Ba4Se2BrCl3 (Cm)

Ba4Se2BrCl3 was modelled from Sr2TeBr2 (P-3m1; itself a constructed crystal) by replacing 75% of the Br by Cl in an ordered pattern, then replacing Te by Se, then replacing Sr by Ba.

Our DFT code relaxed the cell in r2SCAN, with our DFT code's soft PAW datasets, plane waves to 500 eV, Gaussian smearing of 0.02 eV. That geometry also served for G0W0@r2SCAN (VASP). A copy was also relaxed with PBEsol (our DFT code).

Computing times, on virtual CPUs of a shared AMD EPYC server
Method | k-points | One run
r2SCAN (our DFT code) | 6×4×6 | 3.5 min on 1 CPU
PBEsol (our DFT code) | 6×4×6 | 2.2 min on 1 CPU
r2SCAN+SOC (our DFT code) | 6×4×6 | 4.1 min on 8 CPUs
HISS (our DFT code) | 3×2×3 | 2.3 min on 1 CPU
HSE06 (VASP) | 3×2×3 | not given
G0W0@r2SCAN (VASP) | 3×2×3 | not given
evGW0@r2SCAN (VASP) | 3×2×3 | not given
G0W0+BSE (VASP) | 5×3×5 | not given
One run is the wall time to compute the 10-atom cell from scratch, at fixed geometry with those k-points, plus any analysis of its bands, orbitals and charges, which differs between methods. The time of a method with +BSE in its name includes its semilocal bands and screening, but not the run whose gap it borrows.

The G0W0@r2SCAN k-mesh misses a band edge, which was reached by a step of 0.10 eV along the r2SCAN bands. The formation energy's elemental references include the Br2 molecule.

Band gap (eV): r2SCAN gives 3.63, G0W0@r2SCAN gives 5.02, PBEsol gives 3.15
Formation energy (eV/atom): r2SCAN gives −2.646, PBEsol gives −2.351
Volume per atom (Å³): r2SCAN gives 35.24, PBEsol gives 33.58
Mean static permittivity: r2SCAN gives 9.5, PBEsol gives 10.1
Bulk modulus (GPa): PBEsol gives 33

In r2SCAN the valence edge is mainly Se p; the conduction edge is mainly Ba d. The self-consistent evGW0@r2SCAN in the program VASP gives a band gap of 5.16 eV. Excitons were added by the Bethe-Salpeter equation (G0W0+BSE, in VASP), on PBEsol bands moved rigidly to the gap of G0W0@r2SCAN. In tests, such excitons' binding energies lay up to 35% above those of published calculations. The ions are held still. In a polar crystal their screening weakens the real binding, at times severalfold if it is well under 1 eV. The equation's k-mesh and limited bands can put its refractive index 5% off, or 10% near the absorption edge. Too narrow a borrowed gap puts the excitons too low by as much, and an index too high. In G0W0+BSE, the lowest direct exciton's binding energy is 0.63 eV and the mean refractive index at 589 nm is 2.03. The binding energy counts from the smallest direct gap, and that exciton is dark or weak.

At 0 K, r2SCAN finds no imaginary vibration at the zone centre.

The crystal is monoclinic (Cm). Its primitive cell in fractional coordinates:
a, b, c = 4.965, 8.607, 9.628 Å; α, β, γ = 116.56°, 104.94°, 90°
Cl 0.6837 0.0154 0.3675
Cl 0.1834 0.5186 0.3668
Cl 0.3144 0.9801 0.6288
Br 0.8124 0.4794 0.6248
Ba 0.8889 0.216 0.7778
Ba 0.3927 0.7323 0.7854
Ba 0.1128 0.7777 0.2256
Ba 0.6109 0.2797 0.2219
Se 0.0011 0.002 0.0021
Se 0.4997 0.4988 0.9993